Relaxed point defects in Bi2Ge3O9 (P63/m)

Each is one defect in a periodic cell, named by the atoms that it adds and removes. Nearby atoms may have rearranged, and its site needn't be the most stable one. Unless it was free, the lattice is the bulk crystal's, which may come from another functional.

Sb in place of one Ge atom (Bi12Ge17O54Sb, charge +1), loosely relaxed in r2SCAN:
84
Lattice="0 0 9.9035 10.5022 6.0635 0 0 12.1269 0" pbc="T T T"
Bi 0.104 4.08 0.24
Bi 3.48 10.132 0.311
Bi 7.095 16.163 0.306
O 2.653 3.767 0.69
O 5.838 6.407 0.904
O 1.966 8.008 0.892
O 5.791 9.616 0.883
O 2.755 12.815 0.992
O 5.156 14.349 1.1
O 9.652 15.58 1.052
O 10.033 12.622 1.171
O 7.851 8.391 1.646
O 0.138 1.831 2.169
O 7.527 13.758 2.229
Ge 3.034 4.181 2.347
O 8.756 5.687 2.301
Ge 6.634 10.164 2.35
O 8.265 10.888 2.345
O 5.486 11.632 2.445
Ge 8.832 12.581 2.45
Ge 5.786 13.363 2.422
Ge 2.172 7.272 2.484
O 1.095 11.202 2.481
Ge 9.996 16.516 2.488
Ge 5.244 6.437 2.561
Ge 8.93 7.415 2.622
Sb 1.782 13.042 2.576
O 1.881 5.509 2.724
O 4.646 4.742 2.794
O 3.919 7.585 2.798
O 2.565 2.731 3.309
O 1.489 8.302 3.723
O 6.448 6.521 3.834
O 6.151 9.451 3.887
O 5.405 14.069 4.002
O 9.495 15.758 3.998
O 2.705 12.424 4.124
O 9.544 12.601 4.057
O 8.908 7.997 4.27
Bi 3.556 10.062 4.614
Bi 10.351 10.154 4.7
Bi 7.019 16.158 4.677
Bi 10.432 14.203 5.218
Bi 6.993 8.05 5.317
Bi 3.737 13.93 5.307
O 1.016 2.678 5.885
O 5.213 3.923 5.905
O 0.795 5.615 5.895
O 4.514 8.655 5.95
O 4.392 11.683 5.9
O 1.895 9.921 5.983
O 8.717 9.977 6.047
O 7.973 14.692 5.973
O 7.623 5.552 6.098
Ge 0.55 1.793 7.331
O 9.373 7.288 7.336
O 1.701 12.536 7.292
O 10.058 16.567 7.291
Ge 4.829 4.744 7.408
Ge 1.722 5.596 7.376
Ge 8.743 5.619 7.45
O 2.306 7.292 7.379
Ge 3.976 7.844 7.407
Ge 1.321 10.803 7.387
O 3.06 4.446 7.497
O 5.155 6.486 7.479
Ge 5.224 11.649 7.462
O 8.626 12.49 7.512
O 5.823 13.347 7.467
Ge 7.522 13.894 7.464
O 6.504 10.443 7.565
Ge 8.272 10.761 7.555
O 1.01 2.597 8.825
O 5.398 3.87 8.821
O 0.707 5.616 8.808
O 4.163 11.676 8.848
O 4.423 8.677 8.887
O 1.716 10.011 8.907
O 8.037 14.728 8.914
O 7.911 5.629 9
O 8.769 9.924 9.007
Bi 3.615 2.142 9.486
Bi 0.121 8.096 9.633
Bi 6.702 8.027 9.66

Sb in place of one Ge atom (Bi12Ge17O54Sb, charge -1), loosely relaxed in r2SCAN:
84
Lattice="0 0 9.9035 10.5022 6.0635 0 0 12.1269 0" pbc="T T T"
Bi 0.136 4.005 0.327
Bi 7.084 16.16 0.295
Bi 3.393 10.198 0.38
O 5.758 6.41 0.803
O 5.738 9.766 0.813
O 2.619 3.644 0.868
O 1.942 8.062 0.888
O 9.576 15.625 0.989
O 2.664 12.686 1.093
O 10.054 12.692 1.239
O 5.093 14.313 1.202
O 10.198 8.034 1.362
O 7.424 8.304 1.784
O 8.265 10.842 2.226
O 7.506 13.711 2.208
Ge 6.619 10.121 2.33
O 8.789 5.724 2.374
Ge 8.901 7.518 2.407
Ge 3.109 4.2 2.465
Ge 5.295 6.496 2.503
Ge 2.21 7.306 2.459
O 1.168 10.923 2.472
Ge 8.806 12.538 2.451
Ge 5.769 13.346 2.503
Ge 9.979 16.489 2.464
O 5.516 11.614 2.553
O 4.748 4.793 2.743
O 1.947 5.56 2.69
O 3.963 7.651 2.718
Sb 1.574 12.903 2.724
O 2.67 3.008 3.667
O 1.504 8.228 3.754
O 6.404 6.524 3.863
O 6.16 9.518 3.933
O 9.446 15.654 3.931
O 3.055 12.383 3.969
O 8.952 8.094 4.086
O 9.477 12.533 4.079
O 5.504 14.106 4.082
Bi 3.65 10.142 4.602
Bi 7.003 4.042 4.667
Bi 10.437 10.104 4.681
Bi 7.074 8.064 5.248
Bi 10.428 14.152 5.187
Bi 3.711 13.978 5.258
O 1.022 2.665 5.935
O 5.226 3.969 5.92
O 0.823 5.619 5.872
O 1.922 9.958 5.947
O 4.603 8.656 5.961
O 8.77 9.982 6.034
O 4.443 11.616 5.975
O 7.963 14.711 5.998
O 7.683 5.582 6.052
O 2.33 7.328 7.319
O 1.705 12.529 7.324
O 10.065 16.562 7.274
Ge 0.569 1.792 7.383
Ge 4.822 4.743 7.444
Ge 1.719 5.639 7.38
Ge 8.754 5.619 7.44
O 9.394 7.287 7.355
Ge 4.006 7.858 7.393
Ge 1.332 10.793 7.364
O 3.055 4.484 7.495
O 5.166 6.486 7.541
Ge 5.254 11.618 7.527
O 8.655 12.479 7.5
O 5.854 13.308 7.522
Ge 7.531 13.875 7.47
O 6.56 10.431 7.639
Ge 8.334 10.74 7.564
O 1.086 2.623 8.835
O 5.406 3.842 8.823
O 0.709 5.651 8.797
O 4.382 8.697 8.896
O 1.705 10.023 8.898
O 4.174 11.679 8.901
O 8.036 14.695 8.932
O 7.896 5.601 8.968
O 8.83 9.872 8.995
Bi 0.089 8.087 9.636
Bi 6.571 8.107 9.614
Bi 3.505 14.127 9.632

Sb in place of one Ge atom (Bi12Ge17O54Sb, atomic moments summing to 0.8 μB), loosely relaxed in r2SCAN:
84
Lattice="0 0 9.9035 10.5022 6.0635 0 0 12.1269 0" pbc="T T T"
Bi 0.148 4.059 0.275
Bi 7.087 16.161 0.298
Bi 3.428 10.167 0.351
O 2.633 3.717 0.776
O 5.754 9.685 0.849
O 5.791 6.429 0.857
O 1.951 8.047 0.89
O 9.606 15.605 1.016
O 2.679 12.774 1.068
O 5.132 14.322 1.145
O 10.059 12.661 1.21
O 10.474 7.907 1.749
O 7.656 8.368 1.688
O 7.527 13.737 2.213
O 8.735 5.69 2.343
Ge 6.648 10.133 2.33
O 8.284 10.864 2.281
Ge 3.071 4.195 2.409
Ge 5.257 6.473 2.535
Ge 2.177 7.293 2.47
Ge 8.919 7.453 2.515
O 1.108 11.064 2.496
O 5.526 11.618 2.504
Ge 8.826 12.561 2.451
Ge 5.787 13.35 2.461
Ge 9.966 16.498 2.481
O 1.908 5.537 2.707
Sb 1.637 12.996 2.667
O 4.701 4.771 2.763
O 3.926 7.619 2.767
O 2.623 2.856 3.477
O 1.47 8.268 3.729
O 6.427 6.532 3.839
O 6.166 9.473 3.897
O 2.974 12.373 3.995
O 5.475 14.096 4.04
O 9.449 15.692 3.964
O 9.505 12.566 4.075
O 8.94 8.034 4.177
Bi 3.615 10.111 4.603
Bi 10.379 10.133 4.695
Bi 7.003 16.16 4.668
Bi 3.722 13.951 5.248
Bi 10.422 14.179 5.206
Bi 7.032 8.051 5.282
O 1.016 2.678 5.911
O 5.204 3.964 5.899
O 0.795 5.613 5.898
O 4.434 11.641 5.944
O 4.567 8.648 5.953
O 1.921 9.94 5.966
O 8.731 9.98 6.044
O 7.958 14.703 5.993
O 7.648 5.571 6.074
O 2.313 7.31 7.348
O 9.384 7.288 7.343
O 1.706 12.534 7.298
O 10.061 16.567 7.27
Ge 0.56 1.791 7.353
Ge 4.825 4.743 7.426
Ge 1.725 5.615 7.38
Ge 8.746 5.62 7.442
Ge 3.986 7.854 7.398
Ge 1.326 10.799 7.37
O 3.057 4.461 7.505
O 5.154 6.488 7.53
Ge 5.239 11.634 7.509
O 8.643 12.483 7.511
O 5.84 13.326 7.513
Ge 7.526 13.882 7.475
O 6.531 10.435 7.631
Ge 8.302 10.749 7.569
O 1.045 2.602 8.832
O 5.412 3.849 8.812
O 0.725 5.627 8.818
O 4.388 8.701 8.888
O 1.702 10.026 8.904
O 4.16 11.686 8.886
O 8.043 14.71 8.929
O 7.907 5.615 8.984
O 8.815 9.898 9.005
Bi 3.55 2.059 9.572
Bi 0.1 8.104 9.633
Bi 6.62 8.072 9.621

Sb in place of one Ge atom (Bi12Ge17O54Sb, charge +1), loosely relaxed in HSE06:
84
Lattice="0 0 9.9035 10.5022 6.0635 0 0 12.1269 0" pbc="T T T"
Bi 0.015 4.07 0.209
Bi 3.522 10.103 0.29
Bi 7.036 16.174 0.278
O 2.641 3.768 0.717
O 5.976 6.411 0.94
O 5.87 9.571 0.939
O 1.837 7.972 1.014
O 9.82 12.524 1.024
O 2.836 12.843 1.036
O 5.198 14.398 1.073
O 9.669 15.526 1.102
O 8.242 8.317 1.301
O 0.24 1.812 2.23
O 7.5 13.756 2.325
Ge 3.026 4.169 2.366
O 8.813 5.655 2.366
Ge 6.481 10.319 2.409
O 1.148 11.186 2.442
O 5.354 11.724 2.417
Ge 8.795 12.564 2.438
Ge 5.752 13.439 2.431
Ge 5.261 6.412 2.538
Ge 9.019 7.392 2.533
O 8.144 10.904 2.474
Ge 10.052 16.497 2.493
Ge 2.206 7.252 2.566
Sb 1.843 13.014 2.594
O 4.649 4.733 2.746
O 3.955 7.572 2.697
O 1.902 5.498 2.783
O 2.608 2.71 3.316
O 6.401 6.511 3.853
O 1.66 8.246 3.899
O 6.076 9.457 3.867
O 9.689 12.638 3.936
O 5.356 14.081 4.017
O 9.595 15.743 4.012
O 8.835 8.062 4.137
O 2.648 12.43 4.19
Bi 3.433 10.04 4.668
Bi 10.382 10.115 4.692
Bi 7.063 16.189 4.693
Bi 6.992 8.073 5.238
Bi 10.455 14.185 5.233
Bi 3.72 13.909 5.335
O 0.983 2.606 5.866
O 0.761 5.562 5.931
O 4.313 11.708 5.933
O 5.311 3.916 5.958
O 7.744 5.601 6.011
O 4.448 8.724 6.011
O 1.771 9.966 5.996
O 8.716 9.986 5.982
O 7.994 14.719 5.971
Ge 0.547 1.785 7.35
O 3.052 4.436 7.413
Ge 4.81 4.757 7.399
Ge 1.713 5.587 7.388
O 5.145 6.485 7.404
O 2.311 7.267 7.378
O 9.372 7.304 7.406
Ge 3.971 7.835 7.432
Ge 5.218 11.664 7.444
O 1.677 12.523 7.385
O 8.613 12.504 7.445
O 5.823 13.353 7.417
Ge 7.513 13.903 7.438
Ge 8.731 5.646 7.453
O 6.502 10.472 7.46
Ge 1.282 10.802 7.454
Ge 8.258 10.783 7.47
O 10.027 16.582 7.452
O 1.005 2.64 8.804
O 0.736 5.601 8.833
O 5.303 3.931 8.868
O 7.784 5.634 8.925
O 4.407 8.613 8.934
O 1.767 9.972 8.912
O 8.756 9.956 8.915
O 4.228 11.641 8.87
O 7.964 14.733 8.899
Bi 3.595 2.192 9.515
Bi 6.81 8.015 9.652
Bi 0.093 8.056 9.671

Sb in place of one Ge atom (Bi12Ge17O54Sb, atomic moments summing to 0.8 μB), loosely relaxed in HSE06:
84
Lattice="0 0 9.9035 10.5022 6.0635 0 0 12.1269 0" pbc="T T T"
Bi 0.14 4.064 0.247
Bi 3.452 10.139 0.317
Bi 7.073 16.15 0.263
O 2.641 3.722 0.789
O 5.801 6.45 0.877
O 1.934 8.036 0.912
O 5.763 9.651 0.86
O 9.617 15.595 1.033
O 2.672 12.811 1.1
O 5.148 14.295 1.121
O 10.015 12.652 1.176
O 7.719 8.375 1.646
O 0.005 1.82 1.761
O 7.524 13.727 2.23
O 8.74 5.697 2.349
Ge 6.645 10.151 2.325
O 8.272 10.87 2.275
Ge 3.048 4.203 2.42
Ge 8.821 12.557 2.441
Ge 5.79 13.349 2.448
Ge 5.246 6.461 2.541
Ge 2.186 7.298 2.489
Ge 8.939 7.454 2.499
O 1.087 11.083 2.493
O 5.533 11.622 2.47
Ge 9.956 16.506 2.48
O 4.68 4.771 2.743
O 1.903 5.55 2.708
Sb 1.623 12.984 2.677
O 3.926 7.608 2.766
O 2.608 2.881 3.497
O 1.476 8.253 3.749
O 6.402 6.528 3.846
O 6.188 9.464 3.875
O 2.962 12.386 3.998
O 5.454 14.086 4.019
O 9.458 15.697 3.961
O 9.509 12.583 4.053
O 8.932 8.035 4.156
Bi 3.601 10.127 4.647
Bi 10.387 10.124 4.728
Bi 7.012 16.163 4.698
Bi 7.04 8.053 5.249
Bi 3.717 13.962 5.227
Bi 10.409 14.179 5.184
O 0.988 2.664 5.926
O 5.217 3.965 5.9
O 0.799 5.606 5.907
O 4.556 8.664 5.966
O 1.914 9.969 5.969
O 8.731 9.989 6.044
O 4.423 11.654 5.962
O 7.953 14.707 6
O 7.681 5.567 6.065
O 1.688 12.53 7.325
O 10.063 16.577 7.283
Ge 0.554 1.783 7.369
Ge 4.813 4.736 7.415
Ge 1.729 5.624 7.381
Ge 8.75 5.619 7.446
O 2.333 7.303 7.358
O 9.386 7.282 7.384
Ge 4.001 7.84 7.394
Ge 1.32 10.8 7.381
O 3.052 4.465 7.469
O 5.15 6.471 7.501
Ge 5.243 11.652 7.512
O 8.639 12.482 7.498
O 5.852 13.329 7.511
Ge 7.531 13.877 7.474
O 6.533 10.461 7.625
Ge 8.296 10.755 7.56
O 1.03 2.605 8.835
O 5.398 3.865 8.807
O 0.743 5.623 8.817
O 4.402 8.673 8.887
O 1.724 10.017 8.893
O 4.181 11.669 8.893
O 8.03 14.705 8.924
O 7.911 5.59 8.98
O 8.823 9.921 8.991
Bi 3.534 2.06 9.607
Bi 6.637 8.058 9.638
Bi 0.103 8.102 9.659

Sb in place of one Ge atom (Bi12Ge17O54Sb, charge -1), loosely relaxed in HSE06:
84
Lattice="0 0 9.9035 10.5022 6.0635 0 0 12.1269 0" pbc="T T T"
Bi 0.125 3.992 0.311
Bi 3.415 10.173 0.345
Bi 7.076 16.151 0.259
O 5.771 6.444 0.82
O 5.734 9.739 0.822
O 2.624 3.619 0.895
O 1.926 8.052 0.91
O 9.589 15.624 1.006
O 2.669 12.681 1.106
O 10.022 12.691 1.228
O 5.115 14.277 1.173
O 10.196 8.035 1.325
O 7.466 8.337 1.758
O 8.256 10.854 2.243
O 7.51 13.711 2.238
Ge 6.623 10.13 2.324
O 8.798 5.746 2.379
Ge 8.919 7.536 2.386
Ge 3.093 4.206 2.477
Ge 5.28 6.484 2.504
Ge 2.21 7.306 2.475
O 1.143 10.945 2.508
O 5.529 11.617 2.522
Ge 8.803 12.54 2.456
Ge 5.778 13.342 2.494
Ge 9.963 16.505 2.467
O 4.736 4.789 2.707
O 1.945 5.565 2.686
O 3.956 7.634 2.721
Sb 1.582 12.888 2.715
O 2.673 3.045 3.703
O 6.392 6.531 3.849
O 1.504 8.212 3.771
O 6.169 9.508 3.911
O 9.447 15.66 3.927
O 3.027 12.398 3.975
O 8.954 8.101 4.065
O 9.485 12.554 4.07
O 5.481 14.101 4.061
Bi 3.638 10.149 4.63
Bi 10.445 10.099 4.725
Bi 7.007 16.168 4.696
Bi 7.084 8.068 5.207
Bi 3.71 13.991 5.241
Bi 10.414 14.159 5.168
O 1.002 2.64 5.943
O 5.228 3.979 5.917
O 0.826 5.61 5.889
O 1.921 9.99 5.946
O 7.709 5.58 6.043
O 4.583 8.662 5.964
O 8.777 9.983 6.047
O 4.447 11.617 5.976
O 7.951 14.715 6.01
O 2.342 7.323 7.327
O 10.068 16.575 7.274
Ge 0.569 1.781 7.398
Ge 4.809 4.74 7.435
Ge 1.718 5.646 7.392
Ge 8.758 5.621 7.439
O 9.402 7.281 7.392
Ge 4.012 7.844 7.384
Ge 1.327 10.793 7.37
O 1.695 12.522 7.353
O 3.05 4.491 7.475
O 5.159 6.474 7.518
Ge 5.261 11.627 7.519
O 8.648 12.474 7.49
O 5.864 13.305 7.518
Ge 7.534 13.866 7.473
O 6.563 10.447 7.629
Ge 8.331 10.74 7.566
O 1.079 2.631 8.831
O 5.404 3.853 8.811
O 0.723 5.654 8.805
O 4.391 8.679 8.885
O 1.726 10.009 8.88
O 4.19 11.657 8.892
O 8.024 14.685 8.932
O 7.901 5.576 8.959
O 8.823 9.892 9.001
Bi 6.583 8.109 9.625
Bi 0.089 8.077 9.664
Bi 3.498 14.116 9.666
